Relaxed surfaces of Y4O3I4 (Pmm2)

Miller indices refer to the conventional cell with roughly a = 3.9 Å, b = 7.8 Å, c = 9.3 Å. A slab's termination, or an adsorbate's site, needn't be the most stable one. Unless it was free, the lattice is the bulk crystal's, which may come from another functional.

A (001) slab (8 I, 6 O and 8 Y atoms), relaxed in r2SCAN+rVV10 with the first 8 atoms held:
22
Lattice="3.8917 0 0 0 7.8023 0 0 0 30.4231" pbc="T T F"
Y 0 0 11.721
Y 0 3.901 11.776
I 1.946 1.957 13.602
I 1.946 5.845 13.602
I 0 0 16.821
I 0 3.901 16.895
Y 1.946 1.94 18.695
Y 1.946 5.862 18.695
I 0 0 7.635
I 0 3.901 7.718
Y 1.946 1.94 9.524
Y 1.946 5.862 9.524
O 1.946 0 10.641
O 0 1.996 10.635
O 0 5.807 10.635
O 1.946 0 19.812
O 0 1.996 19.807
O 0 5.806 19.807
Y 0 0 20.892
Y 0 3.901 20.948
I 1.946 1.954 22.778
I 1.946 5.848 22.778

A (010) slab (16 I, 12 O and 16 Y atoms), relaxed in r2SCAN+rVV10:
44
Lattice="3.8917 0 0 0 18.3415 0 0 0 30.9046" pbc="T T F"
I 0 3.563 7.481
Y 0 0.412 7.76
I 1.946 16.591 9.215
O 0 10.355 9.612
O 0 1.196 9.716
Y 1.946 2.39 9.707
I 1.946 7.318 9.652
Y 1.946 11.19 9.797
I 0 13.277 11.286
Y 0 8.988 11.462
Y 0 0.061 11.604
O 1.946 1.123 11.622
O 1.946 10.137 11.598
I 0 4.153 11.677
I 1.946 16.435 13.358
Y 1.946 2.222 13.546
O 0 10.18 13.534
Y 1.946 11.257 13.51
O 0 1.102 13.605
I 1.946 7.227 13.621
I 0 13.163 15.301
Y 0 9.06 15.445
Y 0 18.231 15.459
I 0 3.992 15.603
O 0 10.273 17.3
I 1.946 16.397 17.284
O 0 1.009 17.37
Y 1.946 2.086 17.395
Y 1.946 11.392 17.358
I 1.946 7.264 17.547
I 0 13.324 19.228
O 1.946 0.967 19.306
Y 0 9.232 19.3
O 1.946 10.294 19.283
Y 0 18.158 19.443
I 0 4.107 19.619
Y 1.946 2.02 21.107
O 0 10.366 21.188
Y 1.946 11.561 21.198
O 0 1.184 21.292
I 1.946 16.489 21.253
I 1.946 7.42 21.69
Y 0 9.583 23.144
I 0 12.734 23.423

A (013) slab (16 I, 12 O and 16 Y atoms), relaxed in r2SCAN+rVV10 with the first 27 atoms held:
44
Lattice="3.8917 0 0 0 25.1393 0 0 0 31.5132" pbc="T T F"
I 0 9.01 11.988
O 0 2.457 12.55
Y 0 0.267 12.915
Y 1.946 6.527 12.95
O 1.946 4.313 13.283
I 0 12.669 13.343
I 1.946 22.93 13.906
O 0 6.173 14.006
Y 0 3.92 14.286
Y 1.946 10.179 14.38
I 0 16.275 14.834
I 1.946 1.411 15.324
O 0 9.721 15.396
Y 0 7.532 15.761
Y 1.946 13.792 15.796
O 1.946 11.578 16.129
I 0 19.934 16.189
I 1.946 5.055 16.752
O 0 13.438 16.852
Y 0 11.184 17.133
Y 1.946 17.444 17.227
I 0 23.539 17.681
I 1.946 8.676 18.171
O 0 16.986 18.242
Y 0 14.796 18.608
Y 1.946 21.057 18.642
O 1.946 18.842 18.975
I 0 22.963 7.685
I 0 1.717 9.064
Y 1.946 20.658 9.086
O 0 20.342 10.021
Y 1.946 24.447 10.059
I 0 5.383 10.468
O 1.946 22.232 10.571
O 0 24.11 11.118
Y 1.946 2.92 11.541
Y 0 21.949 11.556
I 1.946 12.325 19.607
O 0 20.682 19.685
Y 0 18.466 19.988
I 1.946 15.991 21.053
Y 0 22.133 21.322
I 1.946 24.163 22.446
I 1.946 19.804 22.486

A (012) slab (12 I, 9 O and 12 Y atoms), relaxed in r2SCAN+rVV10 with the first 13 atoms held:
33
Lattice="3.8917 0 0 0 18.0999 0 0 0 27.3466" pbc="T T F"
I 0 4.143 11.603
I 1.946 10.814 11.79
Y 1.946 1.521 12.236
O 0 0.909 13.168
Y 0 16.789 13.184
I 0 7.469 13.644
I 1.946 14.188 13.773
O 1.946 2.627 14.183
Y 1.946 4.866 14.203
Y 0 2.081 15.113
O 0 4.35 15.19
I 0 10.87 15.556
I 1.946 17.54 15.743
I 0 15.385 7.525
Y 1.946 12.892 8.414
I 1.946 7.704 9.233
Y 0 10.072 9.267
O 0 12.342 9.264
I 0 0.714 9.647
O 1.946 14.016 10.298
Y 1.946 16.246 10.251
Y 0 13.467 11.231
O 0 15.742 11.226
Y 1.946 8.291 16.091
O 0 7.618 17.034
Y 0 5.434 17.108
I 1.946 2.897 17.792
I 0 14.039 17.989
O 1.946 9.35 18.057
Y 1.946 11.6 18.324
Y 0 8.801 18.914
O 0 10.916 19.215
I 1.946 6.435 19.934
